Relaxed structures from a DFT study of N on O's site at the threading screw (c-type) dislocation in ZnO (P63mc)

They can include metastable forms and reference structures, such as a clean host or a free molecule. Learned potentials proposed many of the starting structures, and made any amorphous part.

The defect in the dipole's cell (NO335Zn336, charge -1), relaxed in r2SCAN:
672
Lattice="17.7143 -19.567 2.6031 20.9673 19.567 -2.603 0 0 10.4225" pbc="T T T"
O 27.645 12.12 -1.488
O 18.029 12.125 -1.385
O 16.414 14.907 -1.363
O 21.224 12.133 -1.257
O 24.44 12.131 -1.293
Zn 14.75 10.251 -1.057
O 19.599 14.967 -1.138
O 22.828 14.954 -1.09
Zn 16.39 7.488 -0.853
Zn 27.695 10.239 -0.914
Zn 26.076 7.442 -0.784
Zn 17.995 10.252 -0.785
Zn 16.363 13.009 -0.839
O 21.192 17.765 -0.813
Zn 19.605 7.447 -0.67
Zn 21.222 10.25 -0.674
Zn 24.46 10.247 -0.716
Zn 26.085 13.041 -0.701
Zn 24.468 4.646 -0.553
Zn 17.985 4.658 -0.583
Zn 22.844 7.447 -0.648
Zn 22.839 13.046 -0.587
Zn 19.598 13.058 -0.633
Zn 21.223 4.659 -0.487
Zn 17.946 15.841 -0.512
Zn 21.208 15.835 -0.385
Zn 19.617 1.882 -0.241
Zn 22.849 1.876 -0.234
O 35.641 1.871 -0.246
O 5.13 4.657 -0.103
Zn 1.877 0.896 0.11
Zn 5.114 0.888 0.104
O 8.304 4.781 0.091
Zn 14.592 -0.888 0.182
Zn 27.578 -0.859 0.248
Zn 8.312 0.846 0.194
Zn 37.317 0.888 0.164
O 32.355 1.851 0.244
O 9.765 2.13 0.176
O 34.068 4.66 0.244
Zn 34.088 0.82 0.338
O 9.994 7.474 0.423
Zn 16.343 -3.663 0.516
Zn 6.731 3.667 0.506
O 11.451 -4.647 0.618
Zn 26.045 -3.672 0.551
O 11.647 4.656 0.607
O 11.599 10.288 0.573
O 30.946 -4.656 0.708
O 30.826 4.637 0.703
Zn 11.537 1.54 0.755
O 13.214 7.482 0.791
Zn 13.127 -3.589 0.857
Zn 30.745 -1.368 0.877
Zn 9.83 3.926 0.929
Zn 8.286 6.586 0.861
O 29.242 7.44 0.912
O 14.805 10.303 0.925
Zn 27.608 -6.552 0.952
Zn 29.15 -3.888 1.029
Zn 32.538 3.707 0.998
O 8.275 -4.617 1.093
O 29.283 1.775 1.132
O 13.444 1.999 1.081
O 14.834 4.705 1.139
O 16.423 7.484 1.126
O 27.63 10.237 1.066
O 16.39 13.146 1.136
Zn 11.563 -6.499 1.244
O 9.952 -1.716 1.205
O 27.634 4.619 1.173
Zn 11.54 6.535 1.221
O 26.029 7.433 1.195
O 18.013 10.3 1.193
Zn 30.851 -6.523 1.34
O 32.575 -1.966 1.268
Zn 30.916 6.5 1.349
O 19.609 7.447 1.309
O 22.824 7.441 1.333
O 21.216 10.272 1.305
O 24.427 10.267 1.264
O 19.609 13.109 1.345
O 26.033 13.086 1.282
Zn 9.949 -9.325 1.383
O 5.091 -4.617 1.41
Zn 31.041 1.047 1.425
O 17.992 4.616 1.398
O 24.438 4.61 1.429
Zn 13.137 9.355 1.391
O 22.819 13.086 1.391
Zn 9.968 -3.692 1.51
O 21.214 4.618 1.494
Zn 29.301 9.309 1.538
O 17.983 15.934 1.464
Zn 8.346 -6.514 1.616
O 6.703 -1.813 1.585
O 26.087 1.795 1.619
Zn 29.318 3.709 1.585
Zn 14.725 12.168 1.559
O 21.204 15.895 1.593
O 16.355 1.772 1.661
O 19.595 1.806 1.742
O 22.845 1.804 1.749
Zn 13.147 3.832 1.656
Zn 27.691 6.516 1.711
Zn 14.753 6.595 1.657
Zn 16.359 9.364 1.709
Zn 32.423 -3.839 1.772
O 3.481 -1.81 1.752
O 35.629 -1.77 1.751
Zn 26.059 9.305 1.803
Zn 27.661 12.077 1.751
Zn 17.955 12.162 1.845
Zn 16.283 15 1.835
Zn 17.968 6.526 1.902
Zn 24.451 6.514 1.945
Zn 19.586 9.331 1.893
Zn 22.827 9.322 1.927
Zn 24.445 12.119 1.939
Zn 6.752 -3.744 2.008
Zn 16.334 3.726 1.993
Zn 26.084 3.725 2.035
Zn 21.21 6.525 2.005
Zn 21.199 12.127 1.973
O 17.925 -0.994 2.079
O 21.203 -0.982 2.068
O 24.47 -0.99 2.099
O 1.871 0.977 2.093
O 5.132 0.982 2.092
O 37.289 0.983 2.146
Zn 19.557 14.934 2.096
Zn 22.818 14.91 2.14
Zn 3.497 -3.737 2.181
O 14.561 -1.05 2.216
O 27.698 -0.992 2.231
O 8.356 1.012 2.196
Zn 19.583 3.734 2.173
Zn 22.835 3.729 2.183
Zn 8.257 -0.926 2.279
Zn 11.059 -0.641 2.26
Zn 27.725 0.947 2.252
Zn 14.634 0.958 2.283
O 33.998 0.99 2.326
O 19.592 -14.915 2.449
O 19.578 -3.755 2.36
O 22.838 -3.753 2.381
Zn 5.113 -0.96 2.448
Zn 33.894 -1.018 2.44
Zn 17.964 0.947 2.449
Zn 21.176 17.695 2.404
O 16.323 -3.756 2.496
O 26.098 -3.739 2.538
Zn 1.863 -0.955 2.503
Zn 37.269 -0.962 2.516
Zn 21.218 0.949 2.477
Zn 24.481 0.951 2.453
O 6.755 3.757 2.497
O 16.331 -14.919 2.553
O 17.969 -12.132 2.639
O 21.215 -12.118 2.606
O 19.591 -9.326 2.641
O 17.967 -6.532 2.608
O 21.209 -6.528 2.553
O 24.432 -12.066 2.726
O 22.826 -9.302 2.674
O 24.464 -6.525 2.654
O 11.546 1.121 2.7
O 14.728 -12.116 2.826
O 16.355 -9.341 2.758
O 14.725 -6.576 2.815
O 13.077 -3.801 2.846
Zn 16.292 -1.808 2.846
Zn 19.569 -1.83 2.791
Zn 22.829 -1.826 2.808
Zn 3.501 1.825 2.816
O 8.353 6.574 2.837
O 26.085 -9.302 2.866
O 27.703 -6.486 2.93
Zn 26.074 -1.803 2.941
N 30.995 -0.513 2.911
Zn 6.72 1.825 2.918
O 9.953 3.853 2.881
Zn 17.985 -15.887 3.03
Zn 21.215 -15.889 3.002
O 13.105 -9.325 3.022
O 29.333 -3.664 2.97
Zn 35.695 1.79 2.97
O 32.447 3.719 2.983
O 9.995 9.33 3.022
O 11.482 -12.125 3.142
Zn 17.975 -4.623 3.116
Zn 21.204 -4.622 3.057
Zn 24.442 -4.615 3.142
Zn 5.106 4.636 3.117
Zn 14.767 -15.908 3.216
Zn 19.604 -13.084 3.191
Zn 22.821 -13.077 3.235
Zn 19.6 -7.442 3.227
O 11.49 -6.513 3.225
Zn 29.327 -1.684 3.239
Zn 9.82 1.921 3.223
O 11.602 6.503 3.204
Zn 16.379 -13.086 3.299
Zn 17.999 -10.275 3.305
Zn 21.211 -10.259 3.267
Zn 22.817 -7.421 3.255
O 30.922 -6.435 3.324
Zn 14.775 -4.675 3.315
O 30.851 6.469 3.334
Zn 24.416 -10.214 3.388
O 9.884 -9.319 3.363
Zn 16.395 -7.461 3.35
Zn 26.039 -7.417 3.443
Zn 13.191 -1.937 3.406
Zn 34.148 4.638 3.439
Zn 8.257 4.687 3.395
O 13.207 9.304 3.37
Zn 14.775 -10.257 3.493
Zn 27.644 -4.578 3.452
O 9.762 -3.842 3.48
O 30.788 0.931 3.491
Zn 32.624 1.838 3.464
O 29.247 9.289 3.52
O 14.815 12.126 3.535
Zn 13.166 -13.058 3.558
Zn 27.648 -10.223 3.647
Zn 13.167 -7.453 3.647
O 8.247 -6.553 3.597
O 13.144 3.591 3.625
O 29.225 3.654 3.581
O 14.789 6.466 3.631
Zn 9.929 7.46 3.64
O 32.464 -3.505 3.741
O 27.637 6.476 3.692
O 16.407 9.297 3.686
O 27.629 12.095 3.73
Zn 11.555 -10.265 3.8
Zn 29.251 -7.4 3.762
Zn 11.542 -4.625 3.816
O 26.03 9.292 3.782
Zn 11.543 10.278 3.804
O 18.014 12.129 3.821
O 16.418 14.971 3.809
Zn 11.478 4.647 3.859
Zn 30.927 4.602 3.935
O 18 6.47 3.881
O 24.43 6.466 3.925
O 19.615 9.298 3.871
O 22.828 9.3 3.906
O 24.438 12.13 3.918
Zn 9.948 -7.46 4.012
Zn 30.801 -4.571 3.966
O 6.672 -3.652 3.999
O 11.341 -1.382 3.97
O 16.374 3.649 3.971
O 26.04 3.63 4.02
O 21.217 6.482 3.982
Zn 13.124 7.452 4.037
O 21.222 12.127 3.953
Zn 29.308 7.425 4.136
O 19.607 14.956 4.079
O 22.836 14.951 4.121
O 3.456 -3.677 4.161
O 19.594 3.677 4.15
O 22.819 3.671 4.161
Zn 14.748 10.26 4.154
Zn 9.551 -2.145 4.349
O 8.171 -0.794 4.26
O 14.62 0.84 4.283
O 27.585 0.754 4.272
Zn 12.784 1.73 4.341
Zn 29.142 1.864 4.311
Zn 14.691 4.617 4.33
Zn 27.686 10.216 4.306
Zn 16.355 13.071 4.333
Zn 8.268 -4.767 4.374
O 5.048 -0.88 4.428
O 33.957 -0.824 4.435
O 17.943 0.89 4.426
O 24.428 0.872 4.434
Zn 27.685 4.647 4.392
Zn 16.35 7.442 4.353
Zn 26.069 7.435 4.427
Zn 17.975 10.251 4.414
O 21.215 17.761 4.389
Zn 32.076 -1.638 4.494
O 1.834 -0.892 4.482
O 37.263 -0.883 4.495
O 21.197 0.893 4.456
Zn 19.586 7.442 4.536
Zn 21.213 10.243 4.536
Zn 24.454 10.246 4.494
Zn 26.081 13.047 4.511
Zn 5.095 -4.657 4.635
Zn 17.942 4.642 4.63
Zn 22.836 7.441 4.563
Zn 19.591 13.045 4.574
Zn 22.836 13.043 4.623
Zn 24.46 4.635 4.658
Zn 21.205 4.654 4.721
Zn 17.958 15.832 4.7
O 16.353 -1.877 4.835
O 19.6 -1.875 4.773
O 22.867 -1.877 4.791
O 3.513 1.872 4.798
Zn 16.248 1.857 4.791
Zn 21.216 15.833 4.819
Zn 6.668 -1.874 4.906
O 26.169 -1.875 4.931
Zn 35.581 -1.848 4.905
Zn 26.076 1.841 4.882
O 6.811 1.862 4.903
O 17.968 -15.818 5.011
O 21.22 -15.817 4.983
O 21.226 -4.648 5.038
Zn 3.457 -1.881 4.987
Zn 19.563 1.875 4.959
Zn 22.824 1.87 4.973
O 35.64 1.873 4.961
O 17.968 -4.651 5.096
O 24.499 -4.645 5.127
O 5.153 4.645 5.1
O 14.717 -15.835 5.195
O 19.602 -13.037 5.17
O 22.843 -13.024 5.216
O 21.223 -10.234 5.247
O 19.6 -7.443 5.206
O 22.851 -7.427 5.235
O 29.591 -1.814 5.22
O 10.137 1.884 5.154
O 16.349 -13.042 5.279
O 17.987 -10.259 5.284
O 16.38 -7.49 5.328
O 14.789 -4.775 5.295
Zn 17.983 -0.889 5.3
Zn 21.229 -0.9 5.293
Zn 24.494 -0.899 5.324
Zn 1.882 0.898 5.322
Zn 5.146 0.89 5.32
Zn 17.969 -17.743 5.445
O 24.464 -10.211 5.365
O 26.111 -7.425 5.42
O 27.79 -4.612 5.426
O 13.325 -2.125 5.38
Zn 27.85 -0.947 5.414
Zn 14.781 -0.846 5.398
Zn 8.488 0.885 5.4
Zn 37.31 0.888 5.376
O 32.479 2.03 5.421
O 8.407 4.655 5.365
O 34.106 4.722 5.421
O 13.111 -13.037 5.536
O 14.73 -10.246 5.473
Zn 34.082 0.836 5.549
O 13.099 -7.464 5.631
Zn 19.603 -3.677 5.593
Zn 22.845 -3.681 5.606
O 10.004 7.451 5.62
Zn 19.602 -14.941 5.68
O 29.345 -7.438 5.74
Zn 16.366 -3.664 5.707
Zn 6.746 3.662 5.736
Zn 16.378 -14.947 5.784
Zn 21.21 -12.115 5.837
O 11.494 -10.272 5.781
Zn 17.995 -6.482 5.834
Zn 21.215 -6.476 5.786
O 11.443 -4.648 5.814
Zn 26.085 -3.673 5.774
O 11.633 4.647 5.832
O 11.597 10.254 5.784
Zn 17.998 -12.138 5.872
Zn 19.604 -9.299 5.872
Zn 22.816 -9.28 5.91
Zn 24.448 -6.471 5.888
O 30.983 -4.622 5.937
O 30.811 4.625 5.931
Zn 24.406 -12.083 5.97
Zn 16.401 -9.338 5.993
O 9.876 -7.47 5.996
Zn 11.551 -1.537 5.962
O 13.201 7.448 6.014
Zn 14.783 -12.125 6.052
Zn 26.048 -9.282 6.093
Zn 14.81 -6.579 6.066
Zn 27.68 -6.454 6.137
Zn 13.262 -3.921 6.133
Zn 29.325 -3.53 6.146
Zn 9.959 3.589 6.073
Zn 8.334 6.498 6.054
O 29.235 7.458 6.118
O 14.807 10.258 6.132
Zn 13.162 -9.331 6.251
O 9.643 -1.995 6.293
Zn 30.891 1.625 6.309
O 29.033 1.938 6.294
Zn 32.609 3.854 6.265
O 14.81 4.617 6.303
O 16.408 7.443 6.33
O 27.646 10.279 6.285
O 16.443 13.026 6.315
Zn 11.558 -12.143 6.374
Zn 11.551 -6.526 6.427
O 8.254 -4.698 6.35
O 13.134 1.717 6.412
O 27.578 4.684 6.374
O 26.017 7.468 6.406
O 18.026 10.244 6.392
Zn 11.523 6.5 6.457
O 19.614 7.432 6.516
O 22.827 7.441 6.543
O 21.226 10.264 6.516
O 24.431 10.28 6.473
O 26.053 13.102 6.491
Zn 9.95 -9.341 6.593
Zn 30.857 -6.471 6.571
O 5.092 -4.611 6.616
O 32.463 -1.67 6.566
O 17.991 4.617 6.613
O 24.434 4.61 6.639
Zn 30.907 6.517 6.55
Zn 13.137 9.323 6.599
O 19.628 13.085 6.555
O 22.836 13.088 6.602
Zn 13.117 3.694 6.72
O 21.216 4.616 6.703
O 18.025 15.908 6.689
Zn 32.451 -3.659 6.842
O 16.381 1.813 6.789
Zn 14.74 6.514 6.829
Zn 29.307 9.327 6.751
Zn 14.746 12.122 6.754
O 21.238 15.892 6.799
Zn 8.334 -6.588 6.864
Zn 9.941 -3.827 6.866
O 6.732 -1.769 6.88
O 35.702 -1.793 6.904
O 19.598 1.81 6.943
O 26.078 1.766 6.87
Zn 29.238 3.825 6.877
Zn 27.674 6.566 6.935
Zn 16.361 9.323 6.909
O 3.492 -1.805 6.97
O 22.84 1.802 6.957
Zn 26.071 9.339 7.015
Zn 17.969 6.525 7.111
Zn 19.605 9.31 7.104
Zn 22.842 9.321 7.137
Zn 18.004 12.089 7.058
Zn 24.469 12.131 7.149
Zn 16.423 14.813 7.081
Zn 6.752 -3.723 7.209
Zn 16.332 3.743 7.214
Zn 26.077 3.711 7.24
Zn 21.216 6.52 7.214
Zn 24.455 6.516 7.153
Zn 21.226 12.117 7.185
O 17.961 -0.984 7.288
O 21.226 -0.983 7.276
O 24.501 -1 7.309
O 1.884 0.98 7.305
O 5.16 0.994 7.304
Zn 19.613 14.906 7.304
O 17.952 -17.693 7.428
Zn 3.501 -3.734 7.397
O 14.737 -1.012 7.399
O 8.524 1.049 7.435
O 37.294 0.985 7.362
Zn 19.586 3.735 7.376
Zn 22.834 3.727 7.393
Zn 22.854 14.911 7.35
O 27.866 -1.096 7.455
Zn 8.456 -0.959 7.501
Zn 12.024 0.646 7.468
Zn 14.828 0.926 7.484
Zn 27.724 0.885 7.485
O 34.017 1.03 7.541
O 19.595 -3.752 7.574
O 22.849 -3.761 7.587
Zn 34.137 -0.937 7.625
Zn 31.313 -0.626 7.603
Zn 17.971 0.958 7.645
Zn 21.25 17.683 7.628
O 19.602 -14.919 7.661
O 16.341 -3.756 7.698
Zn 1.876 -0.952 7.715
Zn 37.315 -0.96 7.722
Zn 5.125 -0.947 7.673
Zn 21.213 0.949 7.686
Zn 24.46 0.939 7.671
O 6.767 3.755 7.715
O 16.343 -14.915 7.765
O 21.227 -12.128 7.817
O 17.975 -6.536 7.815
O 21.216 -6.536 7.764
O 26.102 -3.773 7.751
O 17.978 -12.132 7.851
O 24.466 -12.12 7.946
O 19.598 -9.331 7.852
O 22.837 -9.325 7.887
O 24.462 -6.537 7.866
O 11.546 -1.119 7.905
O 14.745 -12.095 8.031
O 16.365 -9.336 7.971
O 14.744 -6.568 8.043
Zn 19.597 -1.827 8.006
Zn 22.85 -1.835 8.013
Zn 3.521 1.83 8.02
O 8.363 6.574 8.03
O 26.081 -9.334 8.07
O 27.7 -6.561 8.112
O 13.14 -3.851 8.086
O 29.349 -3.789 8.136
Zn 16.375 -1.824 8.119
Zn 26.116 -1.828 8.091
Zn 6.795 1.807 8.068
O 10.01 3.8 8.062
Zn 17.991 -15.888 8.241
Zn 21.228 -15.889 8.211
O 13.106 -9.319 8.231
O 30.842 1.146 8.184
Zn 35.715 1.824 8.19
O 32.489 3.774 8.232
O 9.981 9.318 8.233
Zn 17.994 -4.629 8.317
Zn 21.217 -4.628 8.268
Zn 5.118 4.624 8.339
Zn 14.77 -15.898 8.411
Zn 19.611 -13.088 8.403
Zn 22.83 -13.091 8.45
O 11.483 -12.116 8.357
Zn 19.606 -7.447 8.437
O 11.489 -6.497 8.411
Zn 24.442 -4.628 8.366
Zn 13.271 -1.919 8.425
O 11.598 6.511 8.439
Zn 16.384 -13.082 8.509
Zn 18.005 -10.277 8.52
Zn 21.215 -10.268 8.479
Zn 22.82 -7.439 8.466
Zn 8.314 4.675 8.533
O 30.849 6.489 8.53
Zn 24.425 -10.258 8.592
O 9.886 -9.295 8.574
Zn 16.412 -7.464 8.576
Zn 26.031 -7.45 8.641
O 30.923 -6.505 8.552
Zn 14.837 -4.68 8.6
Zn 27.65 -4.662 8.603
Zn 9.894 1.937 8.623
O 13.204 9.313 8.58
Zn 14.782 -10.242 8.707
Zn 29.215 -1.941 8.707
Zn 32.6 1.873 8.68
O 13.321 3.84 8.691
Zn 34.191 4.667 8.692
O 29.249 9.296 8.73
O 14.819 12.115 8.738
Zn 13.188 -13.016 8.776
Zn 13.166 -7.444 8.848
O 8.3 -6.46 8.84
O 32.637 -3.819 8.815
O 9.946 -3.585 8.836
O 29.239 3.644 8.844
O 14.838 6.552 8.811
Zn 27.643 -10.253 8.853
O 27.645 6.476 8.913
Zn 9.921 7.451 8.862
O 16.425 9.328 8.891
Zn 11.554 -10.251 9.014
Zn 29.244 -7.438 8.978
Zn 11.543 4.626 9.031
O 26.039 9.301 8.994
Zn 11.531 10.253 9.015
Zn 11.613 -4.639 9.067
Zn 30.862 -4.623 9.136
Zn 30.933 4.628 9.144
O 18.017 6.482 9.094
O 24.437 6.474 9.133
O 19.627 9.299 9.085
O 22.833 9.304 9.117
Zn 9.967 -7.44 9.245
O 6.714 -3.646 9.187
O 11.741 1.377 9.183
O 16.409 3.651 9.205
O 26.045 3.65 9.221
O 21.228 6.484 9.193
Zn 13.138 7.457 9.23
O 31.05 -1.349 9.308
O 3.492 -3.676 9.376
O 19.62 3.677 9.357
O 22.832 3.674 9.372
Zn 29.313 7.434 9.355
Zn 8.399 -4.61 9.542
O 8.472 -0.839 9.501
O 14.908 0.793 9.466
O 27.685 0.798 9.492
Zn 29.395 1.787 9.525
Zn 6.738 -7.433 9.561
Zn 10.314 -1.726 9.557
O 34.206 -0.829 9.612
O 18.027 0.878 9.625
Zn 13.53 2.143 9.559
Zn 27.7 4.639 9.616
Zn 14.815 4.765 9.585
Zn 32.794 -2.152 9.748
O 1.893 -0.895 9.696
O 5.147 -0.89 9.651
O 37.353 -0.884 9.703
O 21.231 0.889 9.665
O 24.455 0.879 9.65
Zn 5.148 -4.639 9.848
Zn 6.844 -1.855 10.01
O 19.56 -1.876 9.988
O 22.815 -1.885 9.994
O 3.496 1.877 10.003
O 16.268 -1.865 10.104
O 26.042 -1.899 10.074
O 6.74 1.879 10.058
Zn 16.411 1.873 10.11
Zn 26.115 1.861 10.05
O 17.974 -15.814 10.221
O 21.227 -15.812 10.191
O 21.198 -4.651 10.248
Zn 3.532 -1.877 10.191
Zn 35.754 -1.898 10.201
O 24.455 -4.658 10.345
O 17.934 -4.646 10.3
O 14.726 -15.811 10.394
O 19.596 -13.032 10.382
O 22.837 -13.036 10.428
O 19.578 -7.44 10.417
O 22.827 -7.437 10.444
O 12.94 -1.886 10.357
O 16.35 -13.031 10.49
O 17.97 -10.242 10.498
O 21.21 -10.237 10.458
Zn 17.934 -0.892 10.517
Zn 21.19 -0.901 10.506
Zn 24.42 -0.896 10.535
O 24.442 -10.233 10.569
O 26.056 -7.48 10.622
O 16.338 -7.445 10.552
O 27.646 -4.756 10.585
O 14.678 -4.655 10.57
Zn 17.98 -17.739 10.653
O 14.726 -10.232 10.686
O 29.068 -2.106 10.673
O 13.12 -13.02 10.753
O 13.083 -7.451 10.828
Zn 19.578 -3.679 10.803
Zn 22.815 -3.682 10.823
Zn 19.609 -14.937 10.891
Zn 16.39 -14.935 10.993
Zn 21.21 -12.118 11.049
O 11.492 -10.259 10.992
O 29.312 -7.459 10.962
Zn 21.199 -6.479 10.997
Zn 17.997 -12.123 11.082
Zn 19.597 -9.296 11.084
Zn 22.807 -9.289 11.118
Zn 17.979 -6.473 11.052
Zn 24.424 -6.483 11.095
Zn 24.409 -12.107 11.17
Zn 16.386 -9.303 11.204
O 9.885 -7.452 11.221
Zn 14.792 -12.106 11.27
Zn 26.022 -9.323 11.308
Zn 14.755 -6.495 11.262
Zn 13.159 -9.311 11.463
Zn 11.557 -12.131 11.583
O 17.954 -17.69 12.635
